Relaxed surfaces of La2Pt4ZnSi3 (P-4m2)

Miller indices refer to the conventional cell with roughly a = 4.3 Å, c = 10.0 Å. A slab's termination, or an adsorbate's site, needn't be the most stable one. Unless it was free, the lattice is the bulk crystal's, which may come from another functional.

A (112) slab (8 La, 16 Pt, 12 Si and 4 Zn atoms), relaxed in r2SCAN:
40
Lattice="6.0873 0 0 0 11.6898 0 0 0 24.7184" pbc="T T F"
Si 4.549 0.288 8.095
Zn 2.838 4.346 8.078
Pt 4.653 6.131 8.164
La 1.532 1.31 8.446
Si 0.102 4.279 8.419
La 1.477 7.384 8.477
Pt 4.513 2.512 8.827
Pt 3.132 10.206 8.798
Pt 5.956 10.214 8.816
Si 4.518 8.252 9.189
Pt 1.616 4.579 10.342
Si 1.522 10.461 10.536
Si 3.132 2.676 10.915
Zn 6.032 2.687 10.851
La 4.567 5.533 10.971
Pt 0.026 8.487 11.114
Pt 3.013 8.52 11.188
La 4.577 11.532 11.301
Si 1.546 6.613 11.649
Pt 1.565 0.901 11.746
Pt 4.609 2.864 12.972
Si 4.59 8.841 13.069
La 1.533 3.923 13.417
Pt 6.057 6.934 13.531
Pt 3.07 6.967 13.604
La 1.524 9.922 13.748
Si 0.089 1.089 13.804
Zn 2.989 1.078 13.868
Si 4.566 4.994 14.182
Pt 4.66 10.876 14.376
Si 1.475 7.203 15.529
Pt 1.47 1.253 15.891
Pt 0.089 5.249 15.921
Pt 2.912 5.24 15.903
La 4.52 8.071 16.242
La 4.575 2.455 16.272
Si 3.145 11.176 16.299
Si 1.505 3.477 16.624
Pt 1.609 9.324 16.555
Zn 5.882 11.109 16.64

A (112) slab with H added as an adsorbate (1 H, 8 La, 16 Pt, 12 Si and 4 Zn atoms), relaxed in r2SCAN with the first 20 atoms held:
41
Lattice="6.0873 0 0 0 11.6898 0 0 0 24.7184" pbc="T T F"
Si 4.549 0.288 6.845
Zn 2.838 4.346 6.828
Pt 4.653 6.131 6.914
La 1.532 1.31 7.196
Si 0.102 4.279 7.169
La 1.477 7.384 7.227
Pt 3.132 10.206 7.548
Pt 4.513 2.512 7.577
Pt 5.956 10.214 7.566
Si 4.518 8.252 7.939
Pt 1.616 4.579 9.092
Si 1.522 10.461 9.286
Zn 6.032 2.687 9.601
Si 3.132 2.676 9.665
La 4.567 5.533 9.721
Pt 0.026 8.487 9.864
Pt 3.013 8.52 9.938
La 4.577 11.532 10.051
Si 1.546 6.613 10.399
Pt 1.565 0.901 10.496
Pt 4.605 2.854 11.725
Si 4.582 8.857 11.842
La 1.53 3.928 12.157
Pt 3.081 6.952 12.324
Pt 6.066 6.954 12.304
Si 0.093 1.084 12.543
La 1.526 9.916 12.512
Zn 2.972 1.073 12.628
Si 4.558 4.983 12.938
Pt 4.68 10.889 13.148
Si 1.5 7.199 14.274
Pt 1.43 1.223 14.639
Pt 2.907 5.232 14.651
Pt 0.086 5.251 14.656
La 4.561 2.449 15.015
La 4.452 8.107 15.013
Si 3.107 11.135 15.037
Si 1.492 3.457 15.348
Pt 1.536 9.288 15.413
Zn 5.815 11.142 15.481
H 0.092 9.489 16.359

A (112) slab with H added as an adsorbate (1 H, 8 La, 16 Pt, 12 Si and 4 Zn atoms), relaxed in r2SCAN with the first 20 atoms held:
41
Lattice="6.0873 0 0 0 11.6898 0 0 0 24.7184" pbc="T T F"
Si 4.549 0.288 6.845
Zn 2.838 4.346 6.828
Pt 4.653 6.131 6.914
La 1.532 1.31 7.196
Si 0.102 4.279 7.169
La 1.477 7.384 7.227
Pt 3.132 10.206 7.548
Pt 4.513 2.512 7.577
Pt 5.956 10.214 7.566
Si 4.518 8.252 7.939
Pt 1.616 4.579 9.092
Si 1.522 10.461 9.286
Zn 6.032 2.687 9.601
Si 3.132 2.676 9.665
La 4.567 5.533 9.721
Pt 0.026 8.487 9.864
Pt 3.013 8.52 9.938
La 4.577 11.532 10.051
Si 1.546 6.613 10.399
Pt 1.565 0.901 10.496
Pt 4.617 2.897 11.733
Si 4.594 8.891 11.832
La 1.55 3.919 12.239
Pt 6.049 6.948 12.257
Pt 3.104 6.979 12.329
Si 0.08 1.099 12.539
La 1.528 9.931 12.462
Zn 3.035 1.068 12.566
Si 4.583 5.028 12.92
Pt 4.649 10.879 13.256
Si 1.504 7.158 14.193
Pt 1.527 1.402 14.578
Pt 0.108 5.265 14.668
Pt 2.94 5.254 14.655
La 4.617 2.448 14.973
La 4.574 8.082 14.968
Si 2.992 11.226 15.033
Pt 1.704 9.206 15.327
Zn 0.07 11.128 15.295
Si 1.53 3.579 15.647
H 1.498 3.497 17.155

A (112) slab with O added as an adsorbate (8 La, 1 O, 16 Pt, 12 Si and 4 Zn atoms), relaxed in r2SCAN with the first 20 atoms held:
41
Lattice="6.0873 0 0 0 11.6898 0 0 0 24.7184" pbc="T T F"
Si 4.549 0.288 6.845
Zn 2.838 4.346 6.828
Pt 4.653 6.131 6.914
La 1.532 1.31 7.196
Si 0.102 4.279 7.169
La 1.477 7.384 7.227
Pt 3.132 10.206 7.548
Pt 4.513 2.512 7.577
Pt 5.956 10.214 7.566
Si 4.518 8.252 7.939
Pt 1.616 4.579 9.092
Si 1.522 10.461 9.286
Zn 6.032 2.687 9.601
Si 3.132 2.676 9.665
La 4.567 5.533 9.721
Pt 0.026 8.487 9.864
Pt 3.013 8.52 9.938
La 4.577 11.532 10.051
Si 1.546 6.613 10.399
Pt 1.565 0.901 10.496
Pt 4.595 2.902 11.7
Si 4.595 8.837 11.833
La 1.534 3.913 12.175
Pt 6.075 6.937 12.29
Pt 3.077 6.963 12.34
Si 0.016 1.099 12.532
La 1.533 9.948 12.52
Zn 3.061 1.07 12.604
Si 4.576 4.989 12.947
Pt 4.665 10.839 13.197
Si 1.518 7.193 14.279
Pt 1.436 1.306 14.537
Pt 2.926 5.233 14.656
Pt 0.099 5.275 14.685
La 4.549 8.006 15.02
La 4.559 2.417 15.143
Si 3.112 11.274 15.108
Pt 1.694 9.344 15.297
Si 1.499 3.481 15.377
Zn 6.001 11.125 15.457
O 4.264 0.217 16.161

A (112) slab with O added as an adsorbate (8 La, 1 O, 16 Pt, 12 Si and 4 Zn atoms), relaxed in r2SCAN with the first 20 atoms held:
41
Lattice="6.0873 0 0 0 11.6898 0 0 0 24.7184" pbc="T T F"
Si 4.549 0.288 6.845
Zn 2.838 4.346 6.828
Pt 4.653 6.131 6.914
La 1.532 1.31 7.196
Si 0.102 4.279 7.169
La 1.477 7.384 7.227
Pt 3.132 10.206 7.548
Pt 4.513 2.512 7.577
Pt 5.956 10.214 7.566
Si 4.518 8.252 7.939
Pt 1.616 4.579 9.092
Si 1.522 10.461 9.286
Zn 6.032 2.687 9.601
Si 3.132 2.676 9.665
La 4.567 5.533 9.721
Pt 0.026 8.487 9.864
Pt 3.013 8.52 9.938
La 4.577 11.532 10.051
Si 1.546 6.613 10.399
Pt 1.565 0.901 10.496
Pt 4.62 2.853 11.726
Si 4.585 8.857 11.84
La 1.532 3.916 12.181
Pt 6.045 6.925 12.27
Pt 3.09 6.955 12.337
La 1.509 9.919 12.461
Si 0.098 1.084 12.583
Zn 2.962 1.115 12.626
Si 4.577 4.991 12.92
Pt 4.63 10.926 13.14
Si 1.486 7.114 14.214
Pt 1.508 1.276 14.698
Pt 0.072 5.245 14.699
Pt 2.958 5.251 14.672
La 4.593 2.505 15.011
Si 3.056 11.077 15.033
La 4.5 8.265 15.091
Pt 1.492 9.213 15.228
Si 1.532 3.506 15.393
Zn 5.998 11.175 15.449
O 4.219 10.557 16.144

A (112) slab (6 La, 12 Pt, 9 Si and 3 Zn atoms), relaxed in RPBE:
30
Lattice="6.1609 0 0 0 11.8148 0 0 0 22.1992" pbc="T T F"
Si 4.621 0.364 8.101
Zn 2.884 4.379 8.075
Pt 4.762 6.201 8.073
Si 0.146 4.333 8.417
La 1.509 7.434 8.497
La 1.557 1.386 8.569
Pt 3.18 10.348 8.716
Pt 6.026 10.36 8.774
Pt 4.594 2.564 9
Si 4.582 8.353 9.092
Pt 1.603 4.587 10.437
Si 1.549 10.529 10.498
La 4.592 5.591 10.886
Si 3.136 2.695 11.1
Zn 6.097 2.695 11.1
Pt 0.001 8.602 11.1
Pt 3.036 8.602 11.1
La 4.592 11.613 11.313
Si 1.549 6.675 11.701
Pt 1.603 0.803 11.763
Si 4.582 8.851 13.107
Pt 4.594 2.825 13.199
Pt 6.026 6.844 13.425
Pt 3.18 6.856 13.483
La 1.557 4.004 13.63
La 1.509 9.77 13.702
Si 0.146 1.057 13.782
Zn 2.884 1.011 14.124
Si 4.621 5.026 14.098
Pt 4.762 11.003 14.126

A (112) slab with H added as an adsorbate (1 H, 6 La, 12 Pt, 9 Si and 3 Zn atoms), relaxed in RPBE with the first 18 atoms held:
31
Lattice="6.1609 0 0 0 11.8148 0 0 0 22.1992" pbc="T T F"
Zn 2.884 4.379 6.825
Pt 4.762 6.201 6.823
Si 4.621 0.364 6.851
Si 0.146 4.333 7.167
La 1.509 7.434 7.247
La 1.557 1.386 7.319
Pt 3.18 10.348 7.466
Pt 6.026 10.36 7.524
Pt 4.594 2.564 7.75
Si 4.582 8.353 7.842
Pt 1.603 4.587 9.187
Si 1.549 10.529 9.248
La 4.592 5.591 9.636
Si 3.136 2.695 9.85
Zn 6.097 2.695 9.85
Pt 0.001 8.602 9.85
Pt 3.036 8.602 9.85
La 4.592 11.613 10.063
Pt 1.615 0.802 10.522
Si 1.542 6.67 10.464
Pt 4.56 2.789 11.948
Si 4.6 8.863 11.859
Pt 6.018 6.838 12.18
Pt 3.185 6.865 12.223
La 1.537 4.012 12.373
Si 0.109 1.013 12.521
La 1.446 9.809 12.472
Si 4.602 5.005 12.822
Zn 2.791 1.057 12.942
Pt 4.661 11.013 12.976
H 3.164 11.124 13.862

A (112) slab with H added as an adsorbate (1 H, 6 La, 12 Pt, 9 Si and 3 Zn atoms), relaxed in RPBE with the first 18 atoms held:
31
Lattice="6.1609 0 0 0 11.8148 0 0 0 22.1992" pbc="T T F"
Zn 2.884 4.379 6.825
Pt 4.762 6.201 6.823
Si 4.621 0.364 6.851
Si 0.146 4.333 7.167
La 1.509 7.434 7.247
La 1.557 1.386 7.319
Pt 3.18 10.348 7.466
Pt 6.026 10.36 7.524
Pt 4.594 2.564 7.75
Si 4.582 8.353 7.842
Pt 1.603 4.587 9.187
Si 1.549 10.529 9.248
La 4.592 5.591 9.636
Si 3.136 2.695 9.85
Zn 6.097 2.695 9.85
Pt 0.001 8.602 9.85
Pt 3.036 8.602 9.85
La 4.592 11.613 10.063
Si 1.548 6.672 10.447
Pt 1.591 0.806 10.629
Pt 4.569 2.91 11.907
Si 4.598 8.821 11.853
Pt 6.037 6.841 12.182
Pt 3.164 6.874 12.244
La 1.537 3.991 12.394
La 1.539 9.748 12.435
Si 0.055 1.125 12.571
Zn 3.084 0.98 12.784
Si 4.606 5.064 12.866
Pt 4.852 10.947 12.9
H 0.799 1.845 13.763
